Relaxed surfaces of Cr2GaC (P63/mmc)

Miller indices refer to the conventional cell with roughly a = 2.8 Å, c = 12.4 Å. A slab's termination, or an adsorbate's site, needn't be the most stable one. Unless it was free, the lattice is the bulk crystal's, which may come from another functional.

A (10-10) slab (10 C, 20 Cr and 10 Ga atoms), relaxed in r2SCAN:
40
Lattice="2.9634 0 0 0 12.4742 0 0 0 27.9675" pbc="T T F"
Ga 1.482 3.119 7.336
Cr 0 1.044 8.092
Cr 0 5.193 8.092
C 1.482 6.299 8.811
C 1.482 12.413 8.811
Cr 0 7.262 9.724
Cr 0 11.449 9.724
Ga 0 3.119 9.804
Ga 1.482 9.356 10.48
Cr 1.482 1.015 10.564
Cr 1.482 5.222 10.564
C 0 6.262 11.415
C 0 12.45 11.415
Ga 1.482 3.119 12.301
Cr 1.482 7.28 12.285
Cr 1.482 11.431 12.285
Cr 0 1.04 13.124
Cr 0 5.197 13.124
Ga 0 9.356 13.092
C 1.482 0 13.984
C 1.482 6.237 13.984
Cr 0 7.277 14.843
Cr 0 11.434 14.843
Ga 0 3.119 14.876
Cr 1.482 1.043 15.683
Cr 1.482 5.194 15.683
Ga 1.482 9.356 15.667
C 0 0.024 16.553
C 0 6.213 16.553
Cr 1.482 7.252 17.404
Cr 1.482 11.459 17.404
Ga 1.482 3.119 17.488
Cr 0 1.025 18.243
Cr 0 5.212 18.243
Ga 0 9.356 18.164
C 1.482 0.061 19.156
C 1.482 6.176 19.156
Cr 0 7.281 19.876
Cr 0 11.43 19.876
Ga 1.482 9.356 20.631

A (10-11) slab (10 C, 20 Cr and 10 Ga atoms, net moment 0.7 μB), relaxed in r2SCAN with the first 15 atoms held:
40
Lattice="2.9634 0 0 1.4817 12.7355 0 0 0 27.6868" pbc="T T F"
Cr 1.482 5.921 11.749
C 2.963 11.184 11.958
Cr 2.963 3.711 12.168
Cr 1.482 9.993 12.586
Ga 2.963 7.785 13.006
C 1.482 4.558 13.215
Ga 2.963 1.331 13.424
Cr 2.963 11.858 13.844
Cr 2.963 5.404 14.262
C 1.482 10.667 14.472
Cr 1.482 3.194 14.681
Cr 2.963 9.476 15.1
Ga 1.482 7.267 15.519
C 2.963 4.04 15.729
Ga 1.482 0.813 15.938
Cr 2.963 4.659 7.293
C 1.482 5.637 8.156
Ga 2.963 2.28 8.414
Cr 1.482 0.134 8.895
Cr 2.963 6.411 9.248
C 1.482 11.655 9.391
Cr 1.482 4.24 9.661
Cr 2.963 10.521 10.098
Ga 1.482 8.315 10.423
C 2.963 5.094 10.705
Ga 1.482 1.84 10.914
Cr 1.482 12.362 11.311
Cr 1.482 11.326 16.331
Cr 1.482 4.875 16.758
C 2.963 10.172 16.988
Cr 2.963 2.689 17.23
Cr 1.482 8.998 17.631
Ga 2.963 6.786 17.939
C 1.482 3.532 18.273
Ga 2.963 0.337 18.36
Cr 2.963 10.866 18.833
Cr 2.963 4.444 19.2
C 1.482 9.742 19.545
Cr 2.963 8.514 20.051
Ga 1.482 6.332 20.358

A (20-21) slab (18 C, 36 Cr and 18 Ga atoms, net moment 0.7 μB), relaxed in r2SCAN with the first 30 atoms held:
72
Lattice="2.9634 0 0 1.4817 25.0801 0 0 0 27.4702" pbc="T T F"
Ga 1.482 21.278 11.395
Cr 1.482 6.626 11.608
Cr 2.963 0.334 11.82
C 2.963 18.088 11.927
Cr 1.482 10.762 12.033
Cr 2.963 4.47 12.246
Ga 1.482 14.898 12.459
C 2.963 24.292 12.565
Ga 2.963 8.606 12.671
Cr 1.482 19.035 12.884
Cr 2.963 12.743 13.097
C 1.482 5.417 13.203
Cr 1.482 23.17 13.31
Cr 2.963 16.878 13.522
Ga 2.963 2.227 13.735
C 1.482 11.621 13.842
Ga 2.963 21.015 13.948
Cr 2.963 6.363 14.161
Cr 1.482 0.072 14.373
C 1.482 17.825 14.48
Cr 2.963 10.499 14.586
Cr 1.482 4.207 14.799
Ga 2.963 14.636 15.012
C 1.482 24.03 15.118
Ga 1.482 8.344 15.224
Cr 2.963 18.772 15.437
Cr 1.482 12.48 15.65
C 2.963 5.154 15.756
Cr 2.963 22.908 15.863
Cr 1.482 16.616 16.075
Cr 2.963 4.921 7.299
Ga 1.482 15.407 7.547
C 1.482 5.981 8.056
Cr 2.963 13.26 8.078
Cr 2.963 17.398 8.513
Ga 2.963 2.669 8.66
C 1.482 12.086 8.683
Cr 2.963 6.863 9.066
C 1.482 18.422 9.348
Cr 1.482 0.579 9.354
Cr 2.963 11.033 9.492
Cr 1.482 4.749 9.696
Ga 1.482 8.876 10.044
Ga 2.963 15.149 9.992
C 1.482 24.504 9.969
Cr 2.963 19.283 10.361
Cr 1.482 12.98 10.533
C 2.963 5.702 10.651
Cr 2.963 23.449 10.79
Cr 1.482 17.159 10.971
Ga 1.482 2.486 11.185
C 2.963 11.863 11.277
Ga 1.482 1.957 16.361
C 2.963 11.383 16.401
Ga 1.482 20.754 16.418
Cr 1.482 6.092 16.714
Cr 1.482 24.864 16.897
C 2.963 17.541 17.051
Cr 1.482 10.278 17.153
Cr 2.963 3.978 17.338
Ga 1.482 14.413 17.488
Ga 2.963 8.11 17.699
C 2.963 23.821 17.715
Cr 1.482 18.519 17.902
Cr 2.963 12.252 18.173
C 1.482 4.844 18.347
Cr 1.482 22.653 18.331
Ga 2.963 20.512 18.869
C 1.482 11.198 18.989
Cr 2.963 5.874 19.176
Cr 2.963 10.024 19.609
Ga 1.482 7.872 20.138

A (0001) slab (2 C, 4 Cr and 2 Ga atoms, net moment 2 μB), relaxed in r2SCAN with the first 3 atoms held:
8
Lattice="2.9634 0 0 -1.4817 2.5664 0 0 0 24.6756" pbc="T T F"
Ga 1.482 0.855 11.298
Cr 0 1.711 13.377
C 0 0 14.417
Cr 1.482 0.855 7.15
C 0 0 8.187
Cr 0 1.711 9.228
Cr 1.482 0.855 15.464
Ga 0 1.711 17.64
